Relaxed surfaces of ZnPdO2 (P42/mmc)

Miller indices refer to the conventional cell with roughly a = 3.1 Å, c = 10.0 Å. A slab's termination, or an adsorbate's site, needn't be the most stable one. Unless it was free, the lattice is the bulk crystal's, which may come from another functional.

A (102) slab (16 O, 8 Pd and 8 Zn atoms), relaxed in r2SCAN:
32
Lattice="3.1548 0 0 0 11.6794 0 0 0 23.6706" pbc="T T F"
O 0 2.282 7.064
O 1.577 11.091 7.303
Zn 0 0.465 7.62
Pd 1.577 3.287 7.808
Pd 1.577 9.278 7.919
Zn 0 6.249 8.259
O 1.577 7.249 8.44
O 0 4.419 8.57
O 0 0.516 9.68
O 1.577 9.393 10.013
Pd 1.577 1.563 10.451
Zn 0 4.411 10.531
Pd 1.577 7.439 10.539
Zn 0 10.458 10.485
O 1.577 5.45 11.099
O 0 2.63 11.237
O 0 10.503 12.434
O 1.577 7.683 12.571
Pd 1.577 5.694 13.132
Zn 0 8.722 13.14
Zn 0 2.675 13.186
Pd 1.577 11.569 13.22
O 1.577 3.74 13.658
O 0 0.938 13.99
O 0 8.714 15.101
O 1.577 5.883 15.231
Zn 0 6.884 15.412
Pd 1.577 3.854 15.752
Pd 1.577 9.845 15.862
Zn 0 0.988 16.051
O 1.577 2.042 16.368
O 0 10.851 16.606

A (100) slab (16 O, 8 Pd and 8 Zn atoms), relaxed in r2SCAN:
32
Lattice="3.1548 0 0 0 9.8284 0 0 0 26.8992" pbc="T T F"
O 1.577 8.745 7.173
Zn 0 7.8 7.438
O 0 3.69 8.629
O 0 6.315 8.634
Pd 1.577 4.96 8.664
Pd 1.577 0.094 8.794
Zn 0 2.535 10.125
Zn 0 7.313 10.319
O 1.577 8.494 10.345
O 1.577 1.376 10.372
O 0 3.596 11.817
Pd 1.577 0.011 11.896
Pd 1.577 4.905 11.867
O 0 6.226 11.915
Zn 0 2.469 13.389
O 1.577 8.496 13.447
O 1.577 1.332 13.452
Zn 0 7.359 13.51
O 0 3.603 14.985
Pd 1.577 4.923 15.032
Pd 1.577 9.818 15.003
O 0 6.232 15.082
O 1.577 8.452 16.527
O 1.577 1.335 16.554
Zn 0 2.515 16.58
Zn 0 7.293 16.774
Pd 1.577 9.734 18.105
Pd 1.577 4.869 18.235
O 0 3.513 18.265
O 0 6.138 18.27
Zn 0 2.028 19.461
O 1.577 1.083 19.726

A (203) slab (64 O, 32 Pd and 32 Zn atoms), relaxed in r2SCAN:
128
Lattice="3.1548 0 0 0 43.6333 0 0 0 25.65" pbc="T T F"
O 0 14.177 7.157
O 0 36.09 7.307
Pd 1.577 43.396 7.415
O 1.577 11.347 7.708
Pd 1.577 15.273 7.749
Zn 0 18.351 7.818
O 1.577 33.264 7.837
Zn 0 12.432 7.896
O 1.577 19.274 7.961
Zn 0 34.344 8.045
Pd 1.577 37.156 7.958
Zn 0 40.155 8.059
O 1.577 41.151 8.086
O 0 16.486 8.297
O 0 2.607 8.606
Pd 1.577 9.627 8.551
Pd 1.577 31.516 8.616
O 0 38.348 8.575
O 0 24.436 8.667
Pd 1.577 3.711 9.237
Zn 0 6.678 9.322
Pd 1.577 25.525 9.266
Zn 0 28.542 9.311
O 1.577 7.689 9.359
O 1.577 21.637 9.371
Zn 0 22.663 9.372
O 1.577 29.558 9.366
O 1.577 43.496 9.474
Zn 0 1.014 9.637
O 0 26.764 9.845
O 0 4.905 9.885
O 0 12.782 9.925
Pd 1.577 19.767 9.928
O 0 34.668 10.081
Pd 1.577 41.609 10.132
Zn 0 16.79 10.237
Pd 1.577 13.931 10.548
Zn 0 38.618 10.53
O 1.577 10.025 10.612
O 1.577 17.826 10.742
O 1.577 31.884 10.667
Pd 1.577 35.789 10.757
Zn 0 11.146 10.913
O 1.577 39.701 10.937
Zn 0 32.998 11.014
O 0 15.088 11.182
Pd 1.577 8.171 11.415
O 0 23.082 11.441
Pd 1.577 30.01 11.429
O 0 36.92 11.434
O 0 1.226 11.615
Zn 0 5.185 11.83
Zn 0 27.018 11.79
O 1.577 20.247 11.934
Pd 1.577 24.189 12.073
O 1.577 42.108 12.108
Pd 1.577 2.372 12.217
O 1.577 28.113 12.232
O 1.577 6.284 12.251
Zn 0 21.344 12.257
Zn 0 43.162 12.551
Pd 1.577 18.374 12.717
O 0 25.352 12.713
O 0 3.545 12.808
O 0 11.429 12.842
O 0 33.255 12.937
Pd 1.577 40.233 12.933
Zn 0 15.445 13.099
O 1.577 8.69 13.399
Pd 1.577 12.602 13.433
O 1.577 30.494 13.418
Zn 0 37.263 13.393
O 1.577 16.499 13.542
Pd 1.577 34.418 13.577
O 1.577 38.359 13.716
Zn 0 9.789 13.82
Zn 0 31.589 13.86
O 0 13.747 14.035
Pd 1.577 6.803 14.235
O 0 21.687 14.216
Pd 1.577 28.597 14.221
O 0 35.525 14.209
O 0 43.519 14.468
Zn 0 25.608 14.636
Zn 0 3.827 14.737
O 1.577 18.906 14.713
Pd 1.577 22.818 14.893
O 1.577 40.78 14.908
O 1.577 4.949 15.038
O 1.577 26.723 14.983
Pd 1.577 1.042 15.102
Zn 0 19.989 15.12
Zn 0 41.816 15.413
Pd 1.577 16.998 15.518
O 0 23.939 15.569
O 0 2.192 15.725
Pd 1.577 38.84 15.722
O 0 10.069 15.765
O 0 31.842 15.805
Zn 0 13.959 16.013
O 1.577 15.111 16.176
O 1.577 7.284 16.291
Zn 0 8.296 16.328
O 1.577 29.049 16.284
Zn 0 30.064 16.339
Zn 0 35.944 16.278
O 1.577 36.97 16.279
Pd 1.577 11.263 16.413
Pd 1.577 33.082 16.384
O 0 12.367 17.044
Pd 1.577 27.091 17.034
O 0 34.171 16.983
Pd 1.577 5.347 17.099
O 0 20.258 17.075
O 0 42.121 17.353
O 1.577 17.456 17.563
Zn 0 18.451 17.591
Zn 0 24.263 17.605
Pd 1.577 21.451 17.692
O 1.577 39.333 17.689
Zn 0 2.542 17.754
O 1.577 25.343 17.813
Zn 0 40.256 17.832
O 1.577 3.627 17.942
Pd 1.577 43.334 17.9
Pd 1.577 15.211 18.235
O 0 22.517 18.343
O 0 0.796 18.493

A (101) slab (16 O, 8 Pd and 8 Zn atoms), relaxed in r2SCAN with the first 10 atoms held:
32
Lattice="3.1548 0 0 0 10.3223 0 0 0 26.2954" pbc="T T F"
Zn 0 0.411 11.298
Pd 1.577 7.912 12.049
Zn 0 5.09 12.8
O 0 1.012 13.148
O 1.577 6.173 13.148
Pd 1.577 2.269 13.551
O 0 3.525 13.955
O 1.577 8.687 13.955
Zn 0 9.769 14.302
Pd 1.577 6.948 15.053
O 0 2.947 7.284
Pd 1.577 4.12 7.651
O 0 5.337 7.939
O 1.577 0.188 8.113
Zn 0 1.271 8.182
Pd 1.577 8.864 9.113
Zn 0 6.045 9.694
O 0 1.97 10.145
O 1.577 7.096 10.189
Pd 1.577 3.22 10.538
O 0 4.486 10.948
O 1.577 9.642 11.008
Zn 0 4.128 15.805
O 1.577 5.2 16.031
O 0 0.062 16.212
Pd 1.577 1.329 16.656
Zn 0 8.645 16.951
O 0 2.58 17.079
O 1.577 7.663 17.064
Pd 1.577 5.938 18.262
Zn 0 3.617 18.727
O 1.577 4.276 19.413

A (114) slab (28 O, 14 Pd and 14 Zn atoms), relaxed in r2SCAN:
56
Lattice="4.4616 0 0 0 13.2748 0 0 0 24.3127" pbc="T T F"
O 3.459 2.01 7.118
O 1.003 8.647 7.118
Pd 2.312 3.647 7.303
O 1.251 5.32 7.281
Pd 2.15 10.284 7.303
O 3.211 11.958 7.281
Zn 2.559 0.423 7.459
Zn 1.903 7.061 7.459
O 1.115 0.412 8.748
O 3.346 7.049 8.748
Pd 0.065 2.165 8.839
Zn 0.036 5.467 8.762
Pd 4.397 8.803 8.839
Zn 4.426 12.104 8.762
O 3.423 3.878 8.996
O 1.038 10.515 8.996
O 1.094 5.55 10.431
O 3.368 12.188 10.431
Pd 2.246 0.63 10.489
Zn 2.23 3.984 10.533
Pd 2.215 7.267 10.489
Zn 2.231 10.621 10.533
O 1.158 2.359 10.577
O 3.304 8.997 10.577
O 3.358 4.046 12.118
O 1.104 10.684 12.118
O 3.358 0.871 12.195
Zn 0.023 2.459 12.156
Pd 0 5.777 12.156
O 1.104 7.508 12.195
Zn 4.439 9.096 12.156
Pd 0 12.415 12.156
O 1.158 2.558 13.735
O 3.304 9.195 13.735
Zn 2.23 0.933 13.779
Pd 2.246 4.288 13.824
Zn 2.231 7.571 13.779
Pd 2.215 10.925 13.824
O 3.368 6.004 13.881
O 1.094 12.642 13.881
O 3.423 1.039 15.317
O 1.038 7.677 15.317
Pd 0.065 2.752 15.474
Pd 4.397 9.389 15.474
O 1.115 4.505 15.565
Zn 4.426 6.088 15.551
O 3.346 11.143 15.565
Zn 0.036 12.725 15.551
Zn 2.559 4.494 16.853
Zn 1.903 11.131 16.853
Pd 2.312 1.271 17.009
O 3.211 6.234 17.032
Pd 2.15 7.908 17.009
O 1.251 12.871 17.032
O 3.459 2.907 17.195
O 1.003 9.545 17.195
